Relaxed structures: C2/c Lu2SiO5(10-1) on C2/c Y2SiO5(10-1)

1 cell of Lu2SiO5(10-1) on 1 of Y2SiO5(10-1), with [010] along [010]; the film is strained by +2.1% and +1.9% in the plane and −1.2% along its normal. The learned potential PET-MAD placed the film on the substrate, for up to three pairs of terminations. DFT then relaxed up to 6 Å on each side of the interface, with the rest of the substrate held and the rest of the film rigid, and the same atoms of each slab alone.

The interface (32 Lu, 160 O, 32 Si and 32 Y atoms), relaxed in r2SCAN+rVV10:
256
Lattice="6.704 0 0 0 12.4875 0 0 0 53.76" pbc="T T F"
O 0.395 9.418 7.147
O 2.984 3.178 7.172
O 1.784 0.654 7.309
O 1.585 6.897 7.312
Y 1.71 4.808 7.872
Y 1.655 11.051 7.866
Si 2.59 1.858 8.022
Si 0.768 8.102 8.011
O 6.327 4.35 8.102
O 3.739 10.589 8.103
Y 5.967 2.315 8.816
O 6.143 7.563 8.837
Y 4.083 8.552 8.818
O 3.911 1.316 8.859
O 1.522 2.506 9.136
O 1.824 8.751 9.137
O 6.327 0.091 9.504
O 3.731 6.327 9.504
Y 5.83 5.545 9.907
Y 4.233 11.784 9.912
O 1.383 5.298 10.084
O 1.971 11.54 10.081
O 5.968 3.351 10.698
Si 2.751 5.924 10.744
O 4.085 9.591 10.7
Si 0.605 12.168 10.741
Y 1.646 3.095 11.274
Y 1.706 9.342 11.274
O 3.372 4.613 11.479
O 6.68 10.858 11.471
O 0.918 0.916 11.711
O 2.44 7.162 11.71
O 5.743 5.852 12.228
O 4.314 12.095 12.23
O 3.344 2.121 12.515
O 0.009 8.365 12.515
Y 5.062 3.652 12.707
Y 4.994 9.896 12.707
O 0.649 3.321 13.187
O 2.703 9.565 13.187
Si 3.963 0.807 13.258
Si 6.093 7.051 13.258
Y 0.849 1.166 13.929
Y 2.503 7.409 13.929
O 5.29 1.431 14.002
O 4.766 7.675 14.002
O 2.914 0.32 14.404
O 0.438 6.564 14.404
O 2.914 5.276 14.604
O 0.438 11.52 14.604
O 5.29 4.165 15.007
O 4.766 10.408 15.007
Y 0.849 4.43 15.079
Y 2.503 10.674 15.079
O 0.649 2.274 15.822
Si 3.963 4.789 15.751
O 2.703 8.518 15.822
Si 6.093 11.032 15.751
Y 5.062 1.943 16.302
Y 4.994 8.187 16.302
O 3.344 3.474 16.493
O 0.009 9.718 16.493
O 4.334 6.005 16.744
O 5.722 12.249 16.744
O 0.982 4.715 17.331
O 2.37 10.959 17.331
O 3.361 1.002 17.582
O 6.695 7.246 17.582
Y 1.642 2.533 17.773
Y 1.71 8.777 17.773
O 6.055 2.202 18.253
Si 0.611 5.932 18.324
O 4.001 8.446 18.253
Si 2.741 12.175 18.324
Y 5.855 0.046 18.996
Y 4.201 6.29 18.996
O 1.414 0.312 19.068
O 1.938 6.556 19.068
O 6.266 5.444 19.471
O 3.79 11.688 19.471
O 3.79 4.157 19.671
O 6.266 10.4 19.671
O 1.414 3.046 20.073
Y 5.855 3.311 20.145
O 1.938 9.289 20.073
Y 4.201 9.555 20.145
Si 2.741 3.669 20.817
Si 0.611 9.913 20.817
O 6.055 1.155 20.888
O 4.001 7.399 20.888
Y 1.642 0.824 21.368
Y 1.71 7.068 21.368
O 3.36 2.357 21.561
O 6.696 8.601 21.561
O 2.371 4.885 21.809
O 0.982 11.129 21.808
O 5.722 3.594 22.398
O 4.337 9.839 22.398
O 0.008 6.126 22.651
O 3.343 12.369 22.657
Y 5.065 1.411 22.845
Y 4.993 7.655 22.844
O 0.646 1.084 23.321
O 2.708 7.327 23.322
Si 6.091 4.811 23.388
Si 3.97 11.054 23.391
Y 2.502 5.167 24.068
O 4.766 5.432 24.134
Y 0.859 11.412 24.066
O 5.296 11.675 24.134
O 0.432 4.323 24.535
O 2.926 10.563 24.537
O 2.908 3.051 24.792
O 0.45 9.297 24.787
O 5.27 1.912 25.164
Y 0.837 2.191 25.217
O 4.793 8.155 25.166
Y 2.519 8.432 25.219
O 0.655 0.031 25.95
Si 3.955 2.538 25.929
Si 6.11 8.781 25.927
O 2.709 6.272 25.951
Y 5.037 5.92 26.433
Y 5.033 12.164 26.435
O 3.323 1.223 26.658
O 0.047 7.467 26.651
O 4.354 3.741 26.935
O 5.717 9.984 26.935
O 0.995 2.426 27.464
O 2.372 8.668 27.467
O 0.131 5.018 27.621
O 3.235 11.26 27.619
Lu 1.612 0.284 27.83
Lu 1.756 6.526 27.832
O 3.988 6.162 28.34
O 6.085 12.405 28.34
Si 0.629 3.684 28.414
Si 2.741 9.926 28.414
Lu 4.156 4.036 29.116
Lu 5.92 10.278 29.116
O 1.951 4.259 29.215
O 1.419 10.501 29.217
O 6.195 3.223 29.48
O 3.881 9.467 29.479
O 3.878 1.926 29.773
O 6.198 8.168 29.773
O 1.431 0.862 30.044
O 1.941 7.104 30.047
Lu 5.923 1.101 30.111
Lu 4.152 7.345 30.111
Si 2.748 1.452 30.846
Si 0.623 7.695 30.847
O 4.001 5.226 30.869
O 6.075 11.469 30.869
Lu 1.716 4.842 31.403
Lu 1.655 11.085 31.403
O 3.278 0.125 31.63
O 0.093 6.369 31.632
O 2.363 2.697 31.817
O 1.008 8.941 31.818
O 5.722 1.355 32.296
O 4.351 7.601 32.295
O 6.61 3.94 32.456
O 3.463 10.184 32.456
Lu 5.004 5.462 32.704
Lu 5.07 11.703 32.703
O 2.734 5.087 33.227
O 0.637 11.328 33.226
Si 6.101 2.612 33.25
Si 3.972 8.856 33.251
Lu 2.594 2.923 33.989
Lu 0.778 9.168 33.991
O 4.79 3.183 34.074
O 5.284 9.429 34.072
O 0.534 2.179 34.329
O 2.836 8.424 34.331
O 2.831 0.8 34.64
O 0.54 7.044 34.642
O 4.793 6.044 34.892
O 5.28 12.281 34.893
Lu 0.773 0.055 34.977
Lu 2.595 6.299 34.978
Si 3.97 0.365 35.716
O 2.734 4.135 35.738
Si 6.103 6.611 35.718
O 0.636 10.381 35.739
Lu 5.012 3.765 36.276
Lu 5.062 10.014 36.277
O 6.615 5.315 36.544
O 3.456 11.558 36.544
O 4.372 1.591 36.689
O 5.701 7.838 36.689
O 1.017 0.304 37.149
O 2.351 6.546 37.15
O 0.106 2.828 37.297
O 3.261 9.072 37.297
Lu 1.713 4.37 37.56
Lu 1.655 10.619 37.562
Si 0.62 1.532 38.122
O 3.99 4.004 38.097
Si 2.749 7.775 38.122
O 6.086 10.249 38.098
Lu 4.13 1.843 38.863
O 1.932 2.104 38.943
Lu 5.946 8.085 38.861
O 1.438 8.346 38.945
O 6.188 1.099 39.202
O 3.886 7.341 39.2
O 6.183 5.963 39.512
O 3.892 12.207 39.514
O 1.928 4.956 39.764
Lu 4.125 5.217 39.848
O 1.441 11.206 39.764
Lu 5.947 11.462 39.849
O 3.988 3.056 40.611
Si 0.618 5.528 40.588
O 6.086 9.297 40.61
Si 2.751 11.774 40.589
Lu 1.71 2.689 41.149
Lu 1.66 8.927 41.148
O 0.113 4.217 41.408
O 3.255 10.461 41.409
O 2.394 0.522 41.582
O 0.977 6.763 41.581
O 4.333 5.437 42.012
O 5.742 11.68 42.014
O 6.657 1.747 42.174
O 3.417 7.99 42.174
Lu 5.032 3.288 42.446
Lu 5.041 9.53 42.445
Si 6.117 0.436 42.969
O 2.632 2.955 43.036
Si 3.959 6.679 42.969
O 0.737 9.196 43.034
O 4.785 1.084 43.7
O 5.292 7.328 43.698
Lu 2.545 0.781 43.856
Lu 0.828 7.026 43.856
O 2.879 6.235 44.105
O 0.495 12.48 44.103
O 4.818 3.946 44.522
O 5.256 10.186 44.522
Lu 2.601 4.051 44.79
Lu 0.77 10.295 44.787
O 0.575 4.995 44.856
O 2.797 11.239 44.859
O 2.921 2.063 45.581
O 0.452 8.308 45.581
Si 5.901 4.532 45.67
Si 4.175 10.774 45.672
Lu 4.941 1.61 45.847
Lu 5.136 7.855 45.845
O 5.192 5.812 46.35
O 4.886 12.055 46.35
O 6.158 3.192 46.536
O 3.918 9.435 46.539

The strained slab of C2/c Lu2SiO5(10-1) alone (32 Lu, 80 O and 16 Si atoms), relaxed in r2SCAN+rVV10:
128
Lattice="6.704 0 0 0 12.4875 0 0 0 33.6" pbc="T T F"
O 0.565 4.905 7.268
O 2.818 11.149 7.268
O 1.477 2.263 7.444
O 1.907 8.506 7.444
Lu 1.552 0.227 7.906
Lu 1.831 6.47 7.907
Si 0.835 3.57 8.139
Si 2.548 9.814 8.138
O 3.833 6.045 8.212
O 6.254 12.289 8.211
O 6.18 3.13 8.994
Lu 4.162 4.085 9.015
O 3.907 9.374 8.993
Lu 5.926 10.329 9.014
O 1.962 4.164 9.238
O 1.422 10.407 9.238
O 3.873 1.898 9.659
O 6.213 8.142 9.66
Lu 5.906 1.087 9.912
Lu 4.181 7.331 9.912
O 1.434 0.788 10.029
O 1.949 7.032 10.029
O 4.09 5.185 10.733
O 5.996 11.428 10.733
Si 2.768 1.439 10.767
Si 0.615 7.683 10.768
Lu 1.699 4.829 11.304
Lu 1.684 11.072 11.303
O 3.307 0.119 11.555
O 0.076 6.363 11.556
O 2.381 2.682 11.728
O 1.002 8.925 11.729
O 5.749 1.349 12.143
O 4.337 7.593 12.143
O 6.607 3.917 12.32
O 3.478 10.161 12.32
Lu 5.016 5.462 12.592
Lu 5.07 11.702 12.591
Si 6.107 2.591 13.132
O 2.74 5.066 13.108
Si 3.978 8.835 13.133
O 0.644 11.307 13.108
Lu 2.6 2.902 13.871
Lu 0.784 9.146 13.873
O 4.797 3.162 13.956
O 5.29 9.408 13.954
O 0.541 2.158 14.211
O 2.842 8.402 14.213
O 2.837 0.779 14.522
O 0.546 7.023 14.524
O 4.799 6.022 14.774
O 5.286 12.259 14.775
Lu 0.78 0.034 14.859
Lu 2.602 6.278 14.86
Si 3.976 0.344 15.598
O 2.74 4.114 15.62
Si 6.11 6.59 15.6
O 0.642 10.36 15.621
Lu 5.019 3.743 16.158
Lu 5.069 9.993 16.159
O 6.621 5.294 16.426
O 3.463 11.537 16.425
O 4.378 1.57 16.571
O 5.707 7.816 16.571
O 1.023 0.283 17.031
O 2.357 6.525 17.032
O 0.113 2.807 17.179
O 3.267 9.051 17.179
Lu 1.72 4.349 17.442
Lu 1.661 10.598 17.444
Si 0.626 1.51 18.004
O 3.996 3.983 17.979
Si 2.755 7.753 18.004
O 6.092 10.228 17.98
Lu 4.136 1.822 18.744
Lu 5.952 8.064 18.743
O 1.938 2.083 18.825
O 1.445 8.325 18.827
O 6.194 1.077 19.084
O 3.893 7.32 19.082
O 6.189 5.942 19.394
O 3.898 12.186 19.396
O 1.934 4.935 19.646
O 1.447 11.185 19.645
Lu 4.132 5.196 19.73
Lu 5.954 11.441 19.731
O 3.994 3.035 20.492
Si 0.624 5.507 20.47
O 6.092 9.276 20.492
Si 2.758 11.752 20.471
Lu 1.717 2.668 21.031
Lu 1.667 8.906 21.03
O 0.119 4.196 21.29
O 3.261 10.44 21.291
O 2.401 0.5 21.464
O 0.983 6.742 21.463
O 4.339 5.416 21.894
O 5.748 11.659 21.896
O 6.663 1.726 22.056
O 3.423 7.969 22.056
Lu 5.038 3.267 22.328
Lu 5.048 9.509 22.327
Si 6.124 0.415 22.851
O 2.638 2.934 22.918
Si 3.965 6.658 22.851
O 0.743 9.175 22.916
O 4.791 1.063 23.582
O 5.299 7.307 23.58
Lu 2.552 0.76 23.738
Lu 0.834 7.005 23.738
O 2.885 6.214 23.986
O 0.501 12.459 23.985
O 4.825 3.925 24.403
O 5.262 10.165 24.404
Lu 2.607 4.03 24.672
O 0.581 4.973 24.738
Lu 0.776 10.274 24.669
O 2.803 11.218 24.741
O 2.927 2.042 25.463
O 0.458 8.287 25.463
Si 5.907 4.511 25.552
Si 4.181 10.753 25.554
Lu 4.947 1.589 25.729
Lu 5.142 7.834 25.727
O 5.198 5.791 26.232
O 4.893 12.034 26.232
O 6.164 3.171 26.418
O 3.924 9.414 26.421

The interface (32 Lu, 160 O, 32 Si and 32 Y atoms), relaxed in r2SCAN+rVV10:
256
Lattice="6.704 0 0 0 12.4875 0 0 0 53.76" pbc="T T F"
O 3.948 6.205 6.95
O 6.107 12.444 6.952
O 1.373 5.324 7.389
O 1.976 11.562 7.386
Y 5.903 5.537 7.537
Y 4.15 11.778 7.533
Si 2.784 5.902 8.018
Si 0.568 12.144 8.019
O 6 3.556 8.143
O 4.055 9.799 8.144
Y 1.461 3.179 8.65
Y 1.892 9.421 8.65
O 0.897 0.965 8.957
O 3.217 4.616 8.958
O 2.464 7.208 8.96
O 0.14 10.86 8.965
O 5.678 5.846 9.675
O 4.377 12.091 9.671
O 3.307 2.072 9.791
O 0.044 8.314 9.792
Y 4.96 3.655 10.07
Y 5.098 9.901 10.07
Si 3.933 0.823 10.622
O 0.611 3.321 10.581
Si 6.122 7.066 10.626
O 2.741 9.565 10.581
Y 0.798 1.146 11.248
Y 2.554 7.391 11.249
O 5.234 1.468 11.382
O 4.821 7.712 11.384
O 2.868 0.327 11.742
O 0.482 6.572 11.748
O 2.921 5.271 11.984
O 0.429 11.515 11.983
O 5.29 4.165 12.386
O 4.766 10.408 12.386
Y 0.849 4.43 12.459
Y 2.503 10.674 12.459
Si 3.963 4.789 13.13
Si 6.093 11.032 13.13
O 0.649 2.274 13.201
O 2.703 8.518 13.201
Y 5.062 1.943 13.682
Y 4.994 8.187 13.682
O 3.344 3.474 13.873
O 0.009 9.718 13.873
O 4.334 6.005 14.123
O 5.722 12.249 14.123
O 0.982 4.715 14.71
O 2.37 10.959 14.71
O 3.361 1.002 14.961
O 6.695 7.246 14.961
Y 1.642 2.533 15.152
Y 1.71 8.777 15.152
O 6.055 2.202 15.632
O 4.001 8.446 15.632
Si 0.611 5.932 15.704
Si 2.741 12.175 15.704
Y 5.855 0.046 16.375
O 1.414 0.312 16.448
Y 4.201 6.29 16.375
O 1.938 6.556 16.448
O 6.266 5.444 16.85
O 3.79 11.688 16.85
O 3.79 4.157 17.05
O 6.266 10.4 17.05
O 1.414 3.046 17.453
Y 5.855 3.311 17.525
O 1.938 9.289 17.453
Y 4.201 9.555 17.525
Si 2.741 3.669 18.197
Si 0.611 9.913 18.197
O 6.055 1.155 18.268
O 4.001 7.399 18.268
Y 1.642 0.824 18.748
Y 1.71 7.068 18.748
O 3.361 2.355 18.939
O 6.695 8.599 18.939
O 2.37 4.886 19.19
O 0.982 11.13 19.19
O 5.722 3.596 19.777
O 4.334 9.84 19.777
O 0.009 6.127 20.027
O 3.344 12.37 20.027
Y 5.062 1.414 20.219
Y 4.994 7.658 20.219
O 0.649 1.083 20.699
O 2.703 7.327 20.699
Si 6.093 4.812 20.77
Si 3.963 11.056 20.77
Y 2.511 5.166 21.456
O 4.768 5.444 21.509
Y 0.84 11.41 21.456
O 5.287 11.688 21.508
O 0.442 4.326 21.912
O 2.91 10.57 21.912
O 2.936 3.062 22.197
O 0.415 9.306 22.198
O 5.288 1.926 22.551
Y 0.863 2.192 22.557
O 4.767 8.17 22.551
Y 2.488 8.435 22.556
O 0.674 0.045 23.337
Si 3.984 2.561 23.348
O 2.675 6.289 23.337
Si 6.071 8.805 23.349
Y 4.967 6.007 23.827
Y 5.087 12.25 23.826
O 3.375 1.238 24.089
O 6.678 7.482 24.091
O 4.404 3.77 24.333
O 5.648 10.014 24.333
O 1.086 2.519 24.746
O 2.264 8.763 24.745
O 6.642 4.979 25.3
O 3.411 11.223 25.301
Y 1.529 0.348 25.367
Y 1.82 6.593 25.367
O 6.051 0.046 25.755
Si 0.78 3.663 25.798
O 4.001 6.289 25.755
Si 2.568 9.906 25.798
O 2.115 4.421 26.44
O 1.232 10.665 26.437
Y 4.571 4.381 26.53
Y 5.479 10.627 26.531
O 6.701 3.059 27.091
O 3.348 9.302 27.092
O 2.182 0.657 27.734
O 1.159 6.903 27.732
O 3.898 2.773 27.857
O 6.154 9.026 27.863
Lu 1.102 4.805 28.336
Lu 2.24 11.046 28.336
Si 2.815 1.855 28.641
O 5.74 4.767 28.588
Si 0.53 8.099 28.643
O 4.306 11.014 28.588
Lu 5.756 2.449 29.103
Lu 4.293 8.694 29.105
O 1.625 2.8 29.329
O 1.722 9.041 29.332
O 6.419 0.436 29.839
O 3.83 1.349 29.826
O 3.628 6.681 29.837
O 6.217 7.59 29.824
O 1.265 5.39 30.438
Lu 5.538 5.68 30.445
O 2.079 11.633 30.438
Lu 4.507 11.925 30.445
O 6.033 3.477 30.988
Si 2.632 6.116 31.005
O 4.017 9.723 30.988
Si 0.713 12.359 31.007
Lu 1.641 3.239 31.555
O 3.423 4.808 31.626
Lu 1.707 9.485 31.557
O 6.628 11.051 31.63
O 1.039 1.085 32.028
O 2.307 7.329 32.028
O 5.695 5.958 32.583
O 4.355 12.203 32.582
O 3.455 2.356 32.66
O 6.594 8.599 32.659
Lu 5.116 3.786 32.904
Lu 4.936 10.033 32.905
Si 3.961 1.019 33.448
O 0.626 3.491 33.423
Si 6.089 7.262 33.447
O 2.723 9.737 33.424
Lu 0.767 1.33 34.188
Lu 2.583 7.572 34.186
O 5.273 1.591 34.269
O 4.779 7.833 34.271
O 2.825 0.586 34.528
O 0.523 6.829 34.526
O 2.82 5.45 34.837
O 0.529 11.694 34.839
O 5.269 4.443 35.09
O 4.782 10.693 35.089
Lu 0.762 4.704 35.174
Lu 2.584 10.949 35.175
O 0.625 2.543 35.936
Si 3.959 5.015 35.913
O 2.723 8.784 35.935
Si 6.092 11.261 35.915
Lu 5.051 2.176 36.474
Lu 5.001 8.414 36.473
O 3.445 3.72 36.741
O 6.604 9.965 36.742
O 5.69 0 36.886
O 4.361 6.241 36.886
O 1.006 4.954 37.346
O 2.34 11.196 37.347
O 3.25 1.234 37.495
O 0.095 7.478 37.494
Lu 1.644 2.781 37.759
Lu 1.702 9.02 37.757
O 6.074 2.412 38.295
Si 0.609 6.181 38.319
O 3.978 8.653 38.294
Si 2.737 12.424 38.319
Lu 5.935 0.248 39.058
O 1.427 0.508 39.142
Lu 4.119 6.493 39.06
O 1.921 6.754 39.14
O 6.177 5.748 39.4
O 3.875 11.991 39.398
O 3.881 4.369 39.711
O 6.172 10.612 39.709
O 1.43 3.368 39.961
Lu 5.936 3.624 40.047
O 1.917 9.605 39.961
Lu 4.114 9.867 40.045
O 6.075 1.46 40.807
Si 2.74 3.936 40.786
O 3.977 7.706 40.808
Si 0.607 10.178 40.785
Lu 1.649 1.089 41.345
Lu 1.699 7.339 41.346
O 3.243 2.624 41.606
O 0.102 8.867 41.605
O 2.383 5.171 41.779
O 0.966 11.413 41.778
O 5.731 3.842 42.211
O 4.322 10.087 42.209
O 3.406 0.152 42.371
O 6.646 6.397 42.371
Lu 5.03 1.692 42.642
Lu 5.021 7.938 42.643
O 0.726 1.358 43.232
Si 6.106 5.086 43.166
O 2.621 7.605 43.233
Si 3.948 11.328 43.166
O 4.773 5.734 43.897
O 5.281 11.978 43.895
Lu 2.534 5.431 44.053
Lu 0.817 11.676 44.053
O 0.484 4.642 44.3
O 2.868 10.885 44.302
O 5.245 2.348 44.719
O 4.807 8.596 44.719
Lu 0.759 2.457 44.984
Lu 2.59 8.701 44.987
O 2.786 3.401 45.056
O 0.564 9.644 45.054
O 0.441 0.471 45.778
O 2.91 6.713 45.778
Si 4.163 2.937 45.869
Si 5.89 9.181 45.867
Lu 5.125 0.017 46.042
Lu 4.93 6.26 46.044
O 4.875 4.217 46.547
O 5.181 10.461 46.548
O 3.907 1.597 46.736
O 6.147 7.842 46.733
